Relaxed structures from a DFT study of CCHCHCHC adsorbed on Mo/Si-terminated tetragonal MoSi2(110)

They can include metastable forms and reference structures, such as a clean host or a free molecule. Learned potentials proposed many of the starting structures, and made any amorphous part.

A slab (C5H3Mo28Si56), relaxed in rev-vdW-DF2 with the first 42 atoms held:
92
Lattice="12.0174 0 0 -6.0044 10.4182 0 0 0 25" pbc="T T F"
Si 10.746 0.245 6
Mo 8.155 0.744 6
Si 5.564 1.243 6
Si 3.021 1.733 6
Mo 0.43 2.232 6
Si 9.857 2.732 6
Si 7.314 3.222 6
Mo 4.723 3.721 6
Si 2.132 4.22 6
Si -0.411 4.71 6
Mo -3.002 5.209 6
Si 6.424 5.708 6
Si 3.881 6.198 6
Mo 1.29 6.697 6
Si -1.301 7.197 6
Si -3.844 7.686 6
Mo 5.583 8.186 6
Si 2.992 8.685 6
Si 0.449 9.175 6
Mo -2.142 9.674 6
Si -4.733 10.173 6
Mo 0 0 8.274
Si 9.426 0.499 8.274
Si 6.884 0.989 8.274
Mo 4.293 1.488 8.274
Si 1.702 1.988 8.274
Si -0.841 2.477 8.274
Mo 8.585 2.977 8.274
Si 5.994 3.476 8.274
Si 3.451 3.966 8.274
Mo 0.86 4.465 8.274
Si -1.731 4.964 8.274
Si 7.744 5.454 8.274
Mo 5.153 5.953 8.274
Si 2.562 6.452 8.274
Si 0.019 6.942 8.274
Mo -2.572 7.441 8.274
Si 6.854 7.941 8.274
Si 4.312 8.431 8.274
Mo 1.721 8.93 8.274
Si -0.871 9.429 8.274
Si -3.413 9.919 8.274
Mo 8.159 0.73 10.52
Mo 0.424 2.234 10.539
Mo -2.999 5.221 10.529
Mo 1.291 6.694 10.516
Si -1.29 7.224 10.543
Si -3.849 7.708 10.545
Mo 5.582 8.172 10.508
Mo -2.142 9.685 10.493
Si 10.736 0.224 10.564
Si 5.564 1.231 10.562
Si 3.009 1.736 10.574
Si 9.888 2.724 10.57
Si 7.312 3.219 10.579
Mo 4.731 3.726 10.55
Si 2.129 4.217 10.598
Si -0.413 4.712 10.568
Si 6.434 5.702 10.612
Si 3.884 6.196 10.582
Si 2.995 8.675 10.551
Si 0.447 9.174 10.553
Si -4.735 10.175 10.554
Mo 4.264 1.472 12.712
Mo 8.572 2.917 12.725
Si -1.715 5.223 12.744
Mo -2.564 7.522 12.683
Mo 1.728 8.912 12.692
Mo 6.012 10.377 12.704
Si 6.915 0.954 12.841
Si 5.916 3.3 12.829
Mo 0.802 4.493 12.754
Mo 5.161 5.967 12.764
Si 2.537 6.423 12.815
Si 0.046 6.987 12.843
Si 6.828 7.96 12.824
Si 4.31 8.412 12.796
Si -0.871 9.469 12.792
Si -3.421 9.948 12.795
Si 9.376 0.464 12.866
Si 1.669 1.973 12.886
Si -0.86 2.255 12.855
Si 3.422 3.959 12.874
Si 7.811 5.695 12.871
C -1.39 3.744 13.805
C 7.144 4.293 13.865
C 7.862 3.483 14.851
C -1.724 3.986 15.231
H 7.233 2.737 15.357
C 9.021 3.908 15.677
H -0.928 4.3 15.916
H 8.828 4.1 16.741

A slab (C5H3Mo28Si56), relaxed in rev-vdW-DF2 with the first 42 atoms held:
92
Lattice="12.0174 0 0 -6.0044 10.4182 0 0 0 25" pbc="T T F"
Si 10.746 0.245 6
Mo 8.155 0.744 6
Si 5.564 1.243 6
Si 3.021 1.733 6
Mo 0.43 2.232 6
Si 9.857 2.732 6
Si 7.314 3.222 6
Mo 4.723 3.721 6
Si 2.132 4.22 6
Si -0.411 4.71 6
Mo -3.002 5.209 6
Si 6.424 5.708 6
Si 3.881 6.198 6
Mo 1.29 6.697 6
Si -1.301 7.197 6
Si -3.844 7.686 6
Mo 5.583 8.186 6
Si 2.992 8.685 6
Si 0.449 9.175 6
Mo -2.142 9.674 6
Si -4.733 10.173 6
Mo 0 0 8.274
Si 9.426 0.499 8.274
Si 6.884 0.989 8.274
Mo 4.293 1.488 8.274
Si 1.702 1.988 8.274
Si -0.841 2.477 8.274
Mo 8.585 2.977 8.274
Si 5.994 3.476 8.274
Si 3.451 3.966 8.274
Mo 0.86 4.465 8.274
Si -1.731 4.964 8.274
Si 7.744 5.454 8.274
Mo 5.153 5.953 8.274
Si 2.562 6.452 8.274
Si 0.019 6.942 8.274
Mo -2.572 7.441 8.274
Si 6.854 7.941 8.274
Si 4.312 8.431 8.274
Mo 1.721 8.93 8.274
Si -0.871 9.429 8.274
Si -3.413 9.919 8.274
Mo 8.156 0.747 10.521
Mo 0.432 2.226 10.516
Si 7.318 3.237 10.537
Mo 9.009 5.205 10.505
Mo 1.291 6.696 10.521
Si -3.857 7.679 10.549
Mo 5.578 8.2 10.499
Mo -2.134 9.656 10.533
Si 10.739 0.247 10.57
Si 5.578 1.226 10.56
Si 3.009 1.721 10.575
Si 9.868 2.736 10.56
Mo 4.717 3.719 10.575
Si 2.127 4.217 10.551
Si -0.412 4.704 10.568
Si 6.416 5.726 10.583
Si 3.878 6.207 10.581
Si -1.3 7.175 10.557
Si 2.983 8.691 10.568
Si 0.435 9.166 10.591
Si -4.725 10.164 10.57
Si 6.99 1.166 12.734
Mo 4.316 1.45 12.735
Mo 8.609 3.009 12.699
Mo 0.87 4.457 12.714
Mo 5.151 6.035 12.739
Mo -2.607 7.396 12.691
Mo 1.675 8.944 12.748
Mo 6.004 10.414 12.704
Si 1.694 1.972 12.819
Si -0.81 2.468 12.83
Si -1.732 4.981 12.81
Si 7.749 5.456 12.832
Si 2.538 6.502 12.841
Si 0.025 6.894 12.841
Si 6.848 7.963 12.793
Si 4.278 8.442 12.777
Si 9.436 0.537 12.876
Si 6.075 3.53 12.874
Si 3.379 3.994 12.86
Si -1.01 9.223 12.876
Si -3.418 9.906 12.869
C 6.006 0.02 13.809
C 4.643 3.264 14.067
C 4.33 2.197 14.962
C 6.045 0.389 15.247
H 3.327 2.251 15.416
C 5.298 1.392 15.749
H 0.742 10.277 15.901
H 5.36 1.605 16.824

A slab (C5H3Mo28Si56), relaxed in rev-vdW-DF2 with the first 42 atoms held:
92
Lattice="12.0174 0 0 -6.0044 10.4182 0 0 0 25" pbc="T T F"
Si 10.746 0.245 6
Mo 8.155 0.744 6
Si 5.564 1.243 6
Si 3.021 1.733 6
Mo 0.43 2.232 6
Si 9.857 2.732 6
Si 7.314 3.222 6
Mo 4.723 3.721 6
Si 2.132 4.22 6
Si -0.411 4.71 6
Mo -3.002 5.209 6
Si 6.424 5.708 6
Si 3.881 6.198 6
Mo 1.29 6.697 6
Si -1.301 7.197 6
Si -3.844 7.686 6
Mo 5.583 8.186 6
Si 2.992 8.685 6
Si 0.449 9.175 6
Mo -2.142 9.674 6
Si -4.733 10.173 6
Mo 0 0 8.274
Si 9.426 0.499 8.274
Si 6.884 0.989 8.274
Mo 4.293 1.488 8.274
Si 1.702 1.988 8.274
Si -0.841 2.477 8.274
Mo 8.585 2.977 8.274
Si 5.994 3.476 8.274
Si 3.451 3.966 8.274
Mo 0.86 4.465 8.274
Si -1.731 4.964 8.274
Si 7.744 5.454 8.274
Mo 5.153 5.953 8.274
Si 2.562 6.452 8.274
Si 0.019 6.942 8.274
Mo -2.572 7.441 8.274
Si 6.854 7.941 8.274
Si 4.312 8.431 8.274
Mo 1.721 8.93 8.274
Si -0.871 9.429 8.274
Si -3.413 9.919 8.274
Mo 8.159 0.75 10.514
Mo 0.423 2.224 10.528
Mo 4.725 3.717 10.513
Si 3.89 6.191 10.538
Mo 1.3 6.705 10.544
Si -1.318 7.219 10.507
Mo 5.58 8.175 10.509
Mo -2.138 9.686 10.506
Si 10.74 0.227 10.559
Si 5.568 1.246 10.557
Si 3.009 1.737 10.569
Si 9.86 2.728 10.605
Si 7.317 3.217 10.59
Si 2.147 4.215 10.569
Si -0.421 4.71 10.585
Mo -2.996 5.203 10.552
Si 6.429 5.7 10.573
Si -3.857 7.697 10.559
Si 2.991 8.683 10.586
Si 0.455 9.193 10.581
Si -4.73 10.167 10.557
Mo 4.296 1.496 12.701
Mo 0.835 4.53 12.745
Mo 5.145 5.939 12.712
Si -0.097 7.016 12.712
Mo -2.602 7.487 12.694
Mo -5.984 10.381 12.705
Si 9.382 0.438 12.839
Si 6.893 0.983 12.797
Si 1.682 2.008 12.841
Si -0.858 2.24 12.822
Mo 8.591 2.933 12.768
Si 5.962 3.472 12.834
Si 3.458 3.952 12.84
Si 2.651 6.429 12.847
Si 6.819 7.905 12.822
Si 4.356 8.416 12.842
Mo 1.706 8.899 12.756
Si -0.923 9.458 12.842
Si -3.4 9.963 12.809
Si -1.818 5.157 12.862
Si 7.734 5.464 12.876
C -1.016 3.796 13.841
C 1.198 6.601 14.004
C 0.014 4.042 14.849
H 0.388 3.124 15.328
C 0.741 6.388 15.379
C 0.131 5.232 15.735
H 0.814 7.205 16.106
H -0.227 5.119 16.766

A slab (C5H3Mo28Si56), relaxed in rev-vdW-DF2 with the first 42 atoms held:
92
Lattice="12.0174 0 0 -6.0044 10.4182 0 0 0 25" pbc="T T F"
Si 10.746 0.245 6
Mo 8.155 0.744 6
Si 5.564 1.243 6
Si 3.021 1.733 6
Mo 0.43 2.232 6
Si 9.857 2.732 6
Si 7.314 3.222 6
Mo 4.723 3.721 6
Si 2.132 4.22 6
Si -0.411 4.71 6
Mo -3.002 5.209 6
Si 6.424 5.708 6
Si 3.881 6.198 6
Mo 1.29 6.697 6
Si -1.301 7.197 6
Si -3.844 7.686 6
Mo 5.583 8.186 6
Si 2.992 8.685 6
Si 0.449 9.175 6
Mo -2.142 9.674 6
Si -4.733 10.173 6
Mo 0 0 8.274
Si 9.426 0.499 8.274
Si 6.884 0.989 8.274
Mo 4.293 1.488 8.274
Si 1.702 1.988 8.274
Si -0.841 2.477 8.274
Mo 8.585 2.977 8.274
Si 5.994 3.476 8.274
Si 3.451 3.966 8.274
Mo 0.86 4.465 8.274
Si -1.731 4.964 8.274
Si 7.744 5.454 8.274
Mo 5.153 5.953 8.274
Si 2.562 6.452 8.274
Si 0.019 6.942 8.274
Mo -2.572 7.441 8.274
Si 6.854 7.941 8.274
Si 4.312 8.431 8.274
Mo 1.721 8.93 8.274
Si -0.871 9.429 8.274
Si -3.413 9.919 8.274
Mo 8.151 0.741 10.514
Mo 0.42 2.236 10.512
Mo 4.728 3.716 10.549
Mo 1.298 6.699 10.514
Mo 5.583 8.188 10.52
Mo -2.143 9.676 10.488
Si 10.739 0.247 10.555
Si 5.56 1.222 10.557
Si 3.007 1.728 10.554
Si 9.85 2.729 10.585
Si 7.306 3.213 10.597
Si 2.142 4.214 10.572
Si -0.398 4.718 10.552
Mo -2.992 5.22 10.575
Si 6.414 5.717 10.554
Si 3.879 6.197 10.583
Si -1.288 7.209 10.586
Si -3.838 7.716 10.554
Si 2.999 8.687 10.562
Si 0.45 9.172 10.559
Si -4.736 10.186 10.554
Mo 12.008 0.009 12.701
Mo 4.239 1.423 12.697
Mo 8.555 2.956 12.748
Mo 0.877 4.46 12.71
Si 7.814 5.561 12.74
Mo 1.739 8.931 12.705
Si 9.419 0.521 12.802
Si 6.911 0.938 12.843
Si 1.675 1.992 12.816
Si -0.823 2.458 12.828
Si 5.862 3.202 12.848
Mo 5.205 5.973 12.755
Si 2.581 6.456 12.834
Si 0.111 6.94 12.838
Mo -2.562 7.495 12.759
Si 6.818 8.005 12.816
Si 4.336 8.415 12.833
Si -0.88 9.428 12.787
Si -3.427 9.891 12.783
Si 3.442 3.929 12.883
Si -1.609 4.902 12.906
C 6.663 4.526 13.805
C -2.811 5.699 14.092
C 6.553 4.937 15.174
C -3.174 5.863 15.441
H 5.682 4.578 15.734
C 7.54 5.624 15.903
H -2.403 6.101 16.184
H 7.32 5.842 16.95

A slab (C5H3Mo28Si56), relaxed in rev-vdW-DF2 with the first 42 atoms held:
92
Lattice="12.0174 0 0 -6.0044 10.4182 0 0 0 25" pbc="T T F"
Si 10.746 0.245 6
Mo 8.155 0.744 6
Si 5.564 1.243 6
Si 3.021 1.733 6
Mo 0.43 2.232 6
Si 9.857 2.732 6
Si 7.314 3.222 6
Mo 4.723 3.721 6
Si 2.132 4.22 6
Si -0.411 4.71 6
Mo -3.002 5.209 6
Si 6.424 5.708 6
Si 3.881 6.198 6
Mo 1.29 6.697 6
Si -1.301 7.197 6
Si -3.844 7.686 6
Mo 5.583 8.186 6
Si 2.992 8.685 6
Si 0.449 9.175 6
Mo -2.142 9.674 6
Si -4.733 10.173 6
Mo 0 0 8.274
Si 9.426 0.499 8.274
Si 6.884 0.989 8.274
Mo 4.293 1.488 8.274
Si 1.702 1.988 8.274
Si -0.841 2.477 8.274
Mo 8.585 2.977 8.274
Si 5.994 3.476 8.274
Si 3.451 3.966 8.274
Mo 0.86 4.465 8.274
Si -1.731 4.964 8.274
Si 7.744 5.454 8.274
Mo 5.153 5.953 8.274
Si 2.562 6.452 8.274
Si 0.019 6.942 8.274
Mo -2.572 7.441 8.274
Si 6.854 7.941 8.274
Si 4.312 8.431 8.274
Mo 1.721 8.93 8.274
Si -0.871 9.429 8.274
Si -3.413 9.919 8.274
Mo 8.155 0.747 10.52
Mo 0.428 2.217 10.511
Mo 4.726 3.733 10.5
Si -0.432 4.676 10.526
Mo -3 5.211 10.525
Mo 5.586 8.182 10.518
Mo -2.135 9.668 10.536
Si 10.739 0.238 10.567
Si 5.568 1.269 10.555
Si 3.014 1.735 10.556
Si 9.852 2.715 10.564
Si 7.311 3.233 10.556
Si 2.141 4.198 10.561
Si 6.425 5.714 10.566
Si 3.878 6.196 10.566
Mo 1.287 6.674 10.578
Si -1.304 7.194 10.572
Si -3.837 7.687 10.586
Si 3.001 8.687 10.574
Si 0.452 9.182 10.577
Si -4.727 10.162 10.575
Mo 4.266 1.539 12.701
Mo 8.574 2.986 12.699
Mo 5.149 5.97 12.714
Mo 6.003 10.402 12.709
Si 9.383 0.51 12.844
Si 6.906 1.039 12.838
Si 1.671 1.949 12.833
Si -0.818 2.451 12.828
Si 5.983 3.488 12.809
Si 3.514 3.987 12.805
Mo 0.878 4.409 12.76
Si -1.797 4.91 12.836
Si 7.762 5.486 12.835
Si -0.012 6.727 12.768
Mo -2.527 7.418 12.763
Si 6.847 7.943 12.819
Si 4.316 8.466 12.826
Mo 1.684 8.976 12.753
Si -0.911 9.67 12.77
Si 2.623 6.521 12.9
Si -3.415 9.931 12.878
C -0.289 8.249 13.779
C 1.307 5.727 14.222
C 0.422 8.544 15.001
C 1.364 6.284 15.515
H 0.232 9.524 15.454
C 1.083 7.606 15.836
H 1.675 5.615 16.328
H 1.328 7.946 16.846
